Relaxed structures: P-3m1 MgO2H2(0001) on Pn-3m SiC2N4(111)

9 cells of MgO2H2(0001) on 1 of SiC2N4(111), with [1-210] along [10-1]; the film is strained by +0.3% and +0.3% in the plane and +0.1% along its normal. The learned potential PET-MAD placed the film on the substrate, for up to three pairs of terminations. DFT then relaxed up to 6 Å on each side of the interface, with the rest of the substrate held and the rest of the film rigid, and the same atoms of each slab alone.

The interface (20 C, 72 H, 36 Mg, 40 N, 72 O and 10 Si atoms), relaxed in r2SCAN+rVV10:
250
Lattice="9.3895 0 0 -4.6948 8.1316 0 0 0 50.4" pbc="T T F"
N 8.855 0.623 7.277
C 9.133 0.301 8.398
N -1.082 3.932 8.463
N 6.016 3.112 8.589
C 7.15 3.517 8.555
N 1.472 5.182 8.653
Si -0.161 5.287 8.681
N -0.875 6.764 8.681
N 3.306 3.602 8.804
C 2.371 4.34 8.755
C -0.584 7.964 8.798
N 4.302 0.99 8.9
Si 4.575 2.593 9.365
N -4.641 8.079 9.565
N 4.727 2.706 11.003
Si -4.692 8.13 11.189
N -3.329 7.33 11.829
N 3.333 7.343 11.835
N 0.006 1.569 11.859
C 0 2.711 12.219
C 4.695 2.711 12.219
C -2.347 6.776 12.219
C 2.347 6.776 12.219
N 0 3.844 12.62
N -1.366 6.21 12.62
N 1.366 6.21 12.62
Si 0 5.421 13.178
N 4.695 2.711 13.421
N 0 5.421 14.851
Si 4.695 2.711 15.094
N 3.329 1.922 15.652
N 6.061 1.922 15.652
N 4.695 4.288 15.652
C 2.347 1.355 16.053
C 7.042 1.355 16.053
C 0 5.421 16.053
C 4.695 5.421 16.053
N 1.366 0.789 16.453
N 8.024 0.789 16.453
N 4.695 6.554 16.453
Si 0 0 17.011
N 0 5.421 17.255
N 0 0 18.684
Si 0 5.421 18.928
N -1.366 4.632 19.485
N 1.366 4.632 19.485
N 0 6.998 19.485
C 0 0 19.886
C 4.695 0 19.886
C -2.347 4.066 19.886
C 2.347 4.066 19.886
N 6.05 3.493 20.236
N 4.673 1.124 20.311
N 3.308 3.485 20.313
Si 4.7 2.714 20.893
N 4.677 8.109 21.087
N 4.766 2.757 22.573
Si 4.577 8.127 22.736
N 0.028 3.926 22.794
N -1.355 6.346 22.945
C 0.001 2.746 23.041
C -2.464 6.767 23.159
N 0.023 1.572 23.327
C 5.653 3.274 23.299
N 3.122 7.493 23.301
N -3.554 7.222 23.415
C 2.164 6.797 23.509
Si -0.257 5.317 23.72
N 1.217 6.131 23.833
N 6.456 3.746 24.047
H -1.659 4.416 24.995
O -0.809 4.915 25.229
H 0.548 2.015 25.369
H 3.714 2.21 25.411
H 2.245 4.908 25.375
H 3.627 7.607 25.384
H -2.709 7.672 25.391
H 0.566 7.721 25.389
H 6.707 2.466 25.488
H 5.45 4.655 25.483
O 0.563 2.158 26.319
O 2.164 4.882 26.329
O -2.575 7.616 26.339
O 0.547 7.637 26.342
O 3.676 7.605 26.341
O 3.687 2.186 26.37
O 6.806 2.241 26.427
O 5.302 4.856 26.42
Mg 8.369 1.276 27.316
Mg 0.657 3.925 27.261
Mg 2.125 6.705 27.329
Mg 5.238 6.695 27.306
Mg -1.019 6.839 27.333
Mg 2.113 1.282 27.367
Mg 5.246 1.292 27.369
Mg 3.69 3.987 27.37
Mg 6.664 3.906 27.575
O 0.47 5.747 28.222
O -0.98 3.167 28.318
O -2.506 5.788 28.343
O 0.542 0.372 28.414
O 3.673 0.392 28.442
O 6.806 0.372 28.419
O 2.107 3.086 28.419
O 3.679 5.799 28.416
O 5.174 3.047 28.541
H 0.368 5.645 29.174
H -0.815 3.2 29.266
H -2.463 5.913 29.297
H 0.453 0.294 29.367
H 3.736 0.366 29.4
H 6.799 0.427 29.379
H 2.045 3.16 29.375
H 3.747 5.804 29.374
H 5.082 2.968 29.494
H 0.579 2.074 29.988
H 3.554 2.158 29.988
H 6.825 2.227 29.984
H 5.265 4.848 29.983
H -1.126 4.865 29.988
H 2.139 4.961 29.985
H 0.594 7.555 29.984
H 3.598 7.582 29.983
H -2.611 7.698 29.986
O 0.536 2.178 30.943
O 3.666 2.178 30.943
O 6.796 2.178 30.943
O -1.029 4.888 30.943
O 2.101 4.888 30.943
O 5.231 4.888 30.943
O -2.594 7.598 30.943
O 0.536 7.598 30.943
O 3.666 7.598 30.943
Mg 2.101 1.274 31.979
Mg 5.231 1.274 31.979
Mg 8.361 1.274 31.979
Mg 0.536 3.985 31.979
Mg 3.666 3.985 31.979
Mg 6.796 3.985 31.979
Mg -1.029 6.695 31.979
Mg 2.101 6.695 31.979
Mg 5.231 6.695 31.979
O 0.536 0.37 33.015
O 3.666 0.37 33.015
O 6.796 0.37 33.015
O -1.029 3.081 33.015
O 2.101 3.081 33.015
O 5.231 3.081 33.015
O -2.594 5.792 33.015
O 0.536 5.792 33.015
O 3.666 5.792 33.015
H 0.536 0.37 33.98
H 3.666 0.37 33.98
H 6.796 0.37 33.98
H -1.029 3.081 33.98
H 2.101 3.081 33.98
H 5.231 3.081 33.98
H -2.594 5.791 33.98
H 0.536 5.791 33.98
H 3.666 5.791 33.98
H 0.536 2.177 34.556
H 3.666 2.177 34.556
H 6.796 2.177 34.556
H -1.029 4.888 34.556
H 2.101 4.888 34.556
H 5.231 4.888 34.556
H -2.594 7.598 34.556
H 0.536 7.598 34.556
H 3.666 7.598 34.556
O 0.536 2.178 35.522
O 3.666 2.178 35.522
O 6.796 2.178 35.522
O -1.029 4.888 35.522
O 2.101 4.888 35.522
O 5.231 4.888 35.522
O -2.594 7.598 35.522
O 0.536 7.598 35.522
O 3.666 7.598 35.522
Mg 2.101 1.274 36.557
Mg 5.231 1.274 36.557
Mg 8.361 1.274 36.557
Mg 0.536 3.985 36.557
Mg 3.666 3.985 36.557
Mg 6.796 3.985 36.557
Mg -1.029 6.695 36.557
Mg 2.101 6.695 36.557
Mg 5.231 6.695 36.557
O 0.536 0.37 37.593
O 3.666 0.37 37.593
O 6.796 0.37 37.593
O -1.029 3.081 37.593
O 2.101 3.081 37.593
O 5.231 3.081 37.593
O -2.594 5.792 37.593
O 0.536 5.792 37.593
O 3.666 5.792 37.593
H 0.536 0.37 38.559
H 3.666 0.37 38.559
H 6.796 0.37 38.559
H -1.029 3.081 38.559
H 2.101 3.081 38.559
H 5.231 3.081 38.559
H -2.594 5.791 38.559
H 0.536 5.791 38.559
H 3.666 5.791 38.559
H 0.539 2.177 39.182
H 3.669 2.177 39.182
H 6.799 2.177 39.182
H -1.026 4.887 39.182
H 2.104 4.887 39.182
H 5.234 4.887 39.182
H -2.591 7.598 39.182
H 0.539 7.598 39.182
H 3.669 7.598 39.182
O 0.543 2.18 40.14
O 3.673 2.18 40.14
O 6.803 2.18 40.14
O -1.022 4.891 40.14
O 2.108 4.891 40.14
O 5.238 4.891 40.14
O -2.587 7.601 40.14
O 0.543 7.601 40.14
O 3.673 7.601 40.14
Mg 2.107 1.275 41.185
Mg 5.236 1.275 41.185
Mg 8.366 1.275 41.185
Mg 0.541 3.986 41.185
Mg 3.671 3.986 41.185
Mg 6.801 3.986 41.185
Mg -1.023 6.696 41.185
Mg 2.107 6.696 41.185
Mg 5.236 6.696 41.185
O 0.542 0.372 42.206
O 3.672 0.372 42.206
O 6.801 0.372 42.206
O -1.023 3.083 42.206
O 2.107 3.083 42.206
O 5.237 3.083 42.206
O -2.588 5.793 42.206
O 0.542 5.793 42.206
O 3.672 5.793 42.206
H 0.548 0.374 43.161
H 3.678 0.374 43.161
H 6.808 0.374 43.161
H -1.017 3.085 43.161
H 2.113 3.085 43.161
H 5.243 3.085 43.161
H -2.582 5.795 43.161
H 0.548 5.795 43.161
H 3.678 5.795 43.161

The strained slab of P-3m1 MgO2H2(0001) alone (72 H, 36 Mg and 72 O atoms), relaxed in r2SCAN+rVV10:
180
Lattice="9.3895 0 0 -4.6948 8.1316 0 0 0 32" pbc="T T F"
H 0.551 2.178 7.103
H 3.681 2.178 7.103
H 6.811 2.178 7.103
H -1.014 4.888 7.103
H 2.116 4.888 7.103
H 5.246 4.888 7.103
H -2.579 7.599 7.103
H 0.551 7.599 7.103
H 3.681 7.599 7.103
O 0.55 2.179 8.059
O 3.68 2.179 8.059
O 6.81 2.179 8.059
O -1.015 4.89 8.059
O 2.115 4.89 8.059
O 5.245 4.89 8.059
O -2.58 7.6 8.059
O 0.55 7.6 8.059
O 3.68 7.6 8.059
Mg 2.115 1.276 9.089
Mg 5.245 1.276 9.089
Mg 8.375 1.276 9.089
Mg 0.55 3.986 9.089
Mg 3.68 3.986 9.089
Mg 6.81 3.986 9.089
Mg -1.015 6.697 9.089
Mg 2.115 6.697 9.089
Mg 5.245 6.697 9.089
O 0.55 0.372 10.129
O 3.68 0.372 10.129
O 6.81 0.372 10.129
O -1.015 3.083 10.129
O 2.115 3.083 10.129
O 5.245 3.083 10.129
O -2.58 5.793 10.129
O 0.55 5.793 10.129
O 3.68 5.793 10.129
H 0.548 0.373 11.09
H 3.678 0.373 11.09
H 6.808 0.373 11.09
H -1.017 3.084 11.09
H 2.113 3.084 11.09
H 5.243 3.084 11.09
H -2.582 5.795 11.09
H 0.548 5.795 11.09
H 3.678 5.795 11.09
H 0.548 2.183 11.713
H 3.678 2.183 11.713
H 6.807 2.183 11.713
H -1.017 4.893 11.713
H 2.113 4.893 11.713
H 5.242 4.893 11.713
H -2.582 7.604 11.713
H 0.548 7.604 11.713
H 3.677 7.604 11.713
O 0.549 2.183 12.673
O 3.679 2.183 12.673
O 6.808 2.183 12.673
O -1.016 4.894 12.673
O 2.113 4.894 12.673
O 5.243 4.894 12.673
O -2.581 7.604 12.673
O 0.549 7.604 12.673
O 3.678 7.604 12.673
Mg 2.114 1.279 13.709
Mg 5.243 1.279 13.709
Mg 8.373 1.279 13.709
Mg 0.549 3.99 13.709
Mg 3.678 3.99 13.709
Mg 6.808 3.99 13.709
Mg -1.016 6.7 13.709
Mg 2.113 6.7 13.709
Mg 5.243 6.7 13.709
O 0.549 0.376 14.745
O 3.678 0.376 14.745
O 6.808 0.376 14.745
O -1.016 3.087 14.745
O 2.114 3.087 14.745
O 5.243 3.087 14.745
O -2.581 5.797 14.745
O 0.549 5.797 14.745
O 3.678 5.797 14.745
H 0.549 0.376 15.71
H 3.679 0.376 15.71
H 6.808 0.376 15.71
H -1.016 3.086 15.71
H 2.114 3.086 15.71
H 5.243 3.086 15.71
H -2.581 5.797 15.71
H 0.549 5.797 15.71
H 3.679 5.797 15.71
H 0.549 2.183 16.287
H 3.679 2.183 16.287
H 6.808 2.183 16.287
H -1.016 4.893 16.287
H 2.113 4.893 16.287
H 5.243 4.893 16.287
H -2.581 7.604 16.287
H 0.549 7.604 16.287
H 3.679 7.604 16.287
O 0.549 2.183 17.252
O 3.679 2.183 17.252
O 6.808 2.183 17.252
O -1.016 4.894 17.252
O 2.113 4.894 17.252
O 5.243 4.894 17.252
O -2.581 7.604 17.252
O 0.549 7.604 17.252
O 3.678 7.604 17.252
Mg 2.114 1.279 18.288
Mg 5.243 1.279 18.288
Mg 8.373 1.279 18.288
Mg 0.549 3.99 18.288
Mg 3.678 3.99 18.288
Mg 6.808 3.99 18.288
Mg -1.016 6.7 18.288
Mg 2.113 6.7 18.288
Mg 5.243 6.7 18.288
O 0.549 0.376 19.324
O 3.678 0.376 19.324
O 6.808 0.376 19.324
O -1.016 3.087 19.324
O 2.114 3.087 19.324
O 5.243 3.087 19.324
O -2.581 5.797 19.324
O 0.549 5.797 19.324
O 3.678 5.797 19.324
H 0.549 0.376 20.289
H 3.679 0.376 20.289
H 6.808 0.376 20.289
H -1.016 3.086 20.289
H 2.114 3.086 20.289
H 5.243 3.086 20.289
H -2.581 5.797 20.289
H 0.549 5.797 20.289
H 3.679 5.797 20.289
H 0.552 2.182 20.912
H 3.681 2.182 20.912
H 6.811 2.182 20.912
H -1.013 4.893 20.912
H 2.116 4.893 20.912
H 5.246 4.893 20.912
H -2.578 7.603 20.912
H 0.552 7.603 20.912
H 3.681 7.603 20.912
O 0.556 2.186 21.871
O 3.686 2.186 21.871
O 6.816 2.186 21.871
O -1.009 4.896 21.871
O 2.121 4.896 21.871
O 5.251 4.896 21.871
O -2.574 7.607 21.871
O 0.556 7.607 21.871
O 3.686 7.607 21.871
Mg 2.119 1.281 22.916
Mg 5.249 1.281 22.916
Mg 8.379 1.281 22.916
Mg 0.554 3.991 22.916
Mg 3.684 3.991 22.916
Mg 6.814 3.991 22.916
Mg -1.011 6.702 22.916
Mg 2.119 6.702 22.916
Mg 5.249 6.702 22.916
O 0.554 0.378 23.936
O 3.684 0.378 23.936
O 6.814 0.378 23.936
O -1.011 3.088 23.936
O 2.119 3.088 23.936
O 5.249 3.088 23.936
O -2.576 5.799 23.936
O 0.554 5.799 23.936
O 3.684 5.799 23.936
H 0.561 0.38 24.891
H 3.691 0.38 24.891
H 6.82 0.38 24.891
H -1.004 3.09 24.891
H 2.126 3.09 24.891
H 5.255 3.09 24.891
H -2.569 5.801 24.891
H 0.561 5.801 24.891
H 3.691 5.801 24.891
